Relaxed crystal structures

TaSe2 (R-3m), relaxed in optB86b-vdW:
{"group": "R-3m", "cell": {"a": 3.459, "c": 19.346}, "sites": [["Ta", "3a", 0, 0, 0], ["Se", "6c", 0, 0, 0.247]]}

TaSe2 (C2/m), relaxed in optB86b-vdW:
{"group": "C2/m", "cell": {"a": 18.149, "b": 3.458, "c": 8.776, "beta": 134.67}, "sites": [["Ta", "2a", 0, 0, 0], ["Ta", "4i", 0.1505, 0.5, -0.0029], ["Se", "4i", 0.1464, 0.5, 0.278], ["Se", "4i", -0.0134, 0, 0.2821], ["Se", "4i", 0.3022, 0, 0.2353]]}

TaSe2 (R-3m), relaxed in optB86b-vdW:
{"group": "R-3m", "cell": {"a": 3.46, "c": 20.63}, "sites": [["Ta", "3a", 0, 0, 0], ["Se", "6c", 0, 0, 0.4142]]}

TaSe2 (P-3m1), relaxed in LDA:
{"group": "P-3m1", "cell": {"a": 3.404, "c": 6.104}, "sites": [["Ta", "1a", 0, 0, 0], ["Se", "2d", "1/3", "2/3", 0.2706]]}

Ta5Se8 (P-3m1), relaxed in optB86b-vdW:
{"group": "P-3m1", "cell": {"a": 6.924, "c": 6.523}, "sites": [["Ta", "1a", 0, 0, 0], ["Ta", "3e", 0.5, 0, 0], ["Ta", "1b", 0, 0, 0.5], ["Se", "6i", 0.1702, 0.8298, 0.2621], ["Se", "2d", "1/3", "2/3", 0.7435]]}

TaSe3 (P21/m), relaxed in optB86b-vdW:
{"group": "P2_1/m", "cell": {"a": 5.356, "b": 3.468, "c": 9.287, "beta": 97.79}, "sites": [["Ta", "2e", 0.29, 0.25, 0.669], ["Se", "2e", 0.7613, 0.25, 0.5483], ["Se", "2e", 0.4263, 0.25, 0.1694], ["Se", "2e", 0.9176, 0.25, 0.1687]]}

TaSe3 (P21/m), relaxed in optB86b-vdW:
{"group": "P2_1/m", "cell": {"a": 9.373, "b": 3.459, "c": 16.636, "beta": 101.29}, "sites": [["Ta", "2e", 0.1374, 0.25, 0.2719], ["Ta", "2e", 0.1801, 0.25, 0.5953], ["Ta", "2e", 0.2053, 0.25, 0.9059], ["Se", "2e", 0.0107, 0.25, 0.1088], ["Se", "2e", 0.0402, 0.25, 0.424], ["Se", "2e", 0.0771, 0.25, 0.7405], ["Se", "2e", 0.6292, 0.25, 0.1521], ["Se", "2e", 0.6451, 0.25, 0.3102], ["Se", "2e", 0.6694, 0.25, 0.4728], ["Se", "2e", 0.6782, 0.25, 0.6431], ["Se", "2e", 0.6935, 0.25, 0.9819], ["Se", "2e", 0.7031, 0.25, 0.7937]]}

TaSe3 (P21/m), no spin, relaxed in optB86b-vdW:
{"group": "P2_1/m", "cell": {"a": 9.309, "b": 3.471, "c": 5.336, "beta": 97.64}, "sites": [["Ta", "2e", 0.8319, 0.25, 0.7098], ["Se", "2e", 0.3312, 0.25, 0.0826], ["Se", "2e", 0.3308, 0.25, 0.573], ["Se", "2e", 0.9516, 0.25, 0.2388]]}

TaSe3 (P21/m), no spin, relaxed in optB86b-vdW:
{"group": "P2_1/m", "cell": {"a": 10.109, "b": 3.468, "c": 5.354, "beta": 114.4}, "sites": [["Ta", "2e", 0.8312, 0.25, 0.6192], ["Se", "2e", 0.3308, 0.25, 0.2617], ["Se", "2e", 0.3312, 0.25, 0.7532], ["Se", "2e", 0.9517, 0.25, 0.2123]]}

TaSe3 (Pnma), relaxed in optB86b-vdW:
{"group": "Pnma", "cell": {"a": 18.397, "b": 3.468, "c": 5.359}, "sites": [["Ta", "4c", 0.3346, 0.25, 0.1313], ["Se", "4c", 0.2741, 0.25, 0.6314], ["Se", "4c", 0.0847, 0.25, 0.3855], ["Se", "4c", 0.0843, 0.25, 0.877]]}

TaSe3 (P21/m), relaxed in optB86b-vdW:
{"group": "P2_1/m", "cell": {"a": 10.004, "b": 3.485, "c": 14.983, "beta": 94.27}, "sites": [["Ta", "2e", 0.9651, 0.25, 0.7213], ["Ta", "2e", 0.2005, 0.25, 0.0445], ["Ta", "2e", 0.4162, 0.25, 0.3694], ["Se", "2e", 0.7878, 0.75, 0.7708], ["Se", "2e", 0.0165, 0.75, 0.0917], ["Se", "2e", 0.2339, 0.75, 0.4121], ["Se", "2e", 0.0438, 0.75, 0.602], ["Se", "2e", 0.1653, 0.75, 0.7505], ["Se", "2e", 0.2768, 0.75, 0.9262], ["Se", "2e", 0.397, 0.75, 0.0898], ["Se", "2e", 0.5062, 0.75, 0.2543], ["Se", "2e", 0.5947, 0.75, 0.4393]]}

TaSe3 (P21/m), relaxed in optB86b-vdW:
{"group": "P2_1/m", "cell": {"a": 9.935, "b": 3.477, "c": 20.007, "beta": 93.88}, "sites": [["Ta", "2e", 0.07, 0.25, 0.665], ["Ta", "2e", 0.895, 0.25, 0.9051], ["Ta", "2e", 0.7205, 0.25, 0.1562], ["Ta", "2e", 0.555, 0.25, 0.4017], ["Se", "2e", 0.2606, 0.75, 0.7042], ["Se", "2e", 0.0855, 0.75, 0.9456], ["Se", "2e", 0.9131, 0.75, 0.1938], ["Se", "2e", 0.7502, 0.75, 0.4332], ["Se", "2e", 0.9805, 0.75, 0.5739], ["Se", "2e", 0.8791, 0.75, 0.6905], ["Se", "2e", 0.7975, 0.75, 0.8144], ["Se", "2e", 0.7163, 0.75, 0.9411], ["Se", "2e", 0.617, 0.75, 0.068], ["Se", "2e", 0.5326, 0.75, 0.187], ["Se", "2e", 0.446, 0.75, 0.3158], ["Se", "2e", 0.3931, 0.75, 0.4565]]}

TaSe3 (P21/m), relaxed in r2SCAN+rVV10:
{"group": "P2_1/m", "cell": {"a": 9.869, "b": 3.483, "c": 21.022, "beta": 92.88}, "sites": [["Ta", "2e", 0.0609, 0.25, 0.655], ["Ta", "2e", 0.8808, 0.25, 0.8773], ["Ta", "2e", 0.7365, 0.25, 0.1755], ["Ta", "2e", 0.5583, 0.25, 0.4065], ["Se", "2e", 0.2516, 0.75, 0.6922], ["Se", "2e", 0.0695, 0.75, 0.9151], ["Se", "2e", 0.9247, 0.75, 0.2143], ["Se", "2e", 0.7519, 0.75, 0.4366], ["Se", "2e", 0.9761, 0.75, 0.5702], ["Se", "2e", 0.8674, 0.75, 0.6789], ["Se", "2e", 0.7803, 0.75, 0.7948], ["Se", "2e", 0.7499, 0.75, 0.9401], ["Se", "2e", 0.6434, 0.75, 0.0914], ["Se", "2e", 0.5451, 0.75, 0.2], ["Se", "2e", 0.4582, 0.75, 0.3234], ["Se", "2e", 0.3955, 0.75, 0.4582]]}
